Relaxed crystal structures

Mg3Zr2N4 (R-3m), relaxed in r2SCAN:
{"group": "R-3m", "cell": {"a": 3.285, "c": 40.711}, "sites": [["Mg", "3a", 0, 0, 0], ["Mg", "6c", 0, 0, 0.1368], ["Zr", "6c", 0, 0, 0.3963], ["N", "6c", 0, 0, 0.3006], ["N", "6c", 0, 0, 0.0895]]}

Mg3Zr2N3 (I4/mmm), relaxed in r2SCAN:
{"group": "I4/mmm", "cell": {"a": 3.198, "c": 21.957}, "sites": [["Mg", "2a", 0, 0, 0], ["Mg", "4e", 0, 0, 0.2031], ["Zr", "4e", 0, 0, 0.4029], ["N", "2b", 0, 0, 0.5], ["N", "4e", 0, 0, 0.1014]]}

Mg3Be4Ti2N6 (I4/mmm), relaxed in r2SCAN:
{"group": "I4/mmm", "cell": {"a": 2.934, "c": 35.3}, "sites": [["Mg", "2a", 0, 0, 0], ["Mg", "4e", 0, 0, 0.2836], ["Ti", "4e", 0, 0, 0.1445], ["Be", "8g", 0, 0.5, 0.0669], ["N", "4e", 0, 0, 0.4595], ["N", "4e", 0, 0, 0.0907], ["N", "4e", 0, 0, 0.3448]]}

Mg3Zr2N3 (I4/mmm), relaxed in LDA:
{"group": "I4/mmm", "cell": {"a": 3.156, "c": 21.672}, "sites": [["Mg", "2a", 0, 0, 0], ["Mg", "4e", 0, 0, 0.2029], ["Zr", "4e", 0, 0, 0.4028], ["N", "2b", 0, 0, 0.5], ["N", "4e", 0, 0, 0.1019]]}
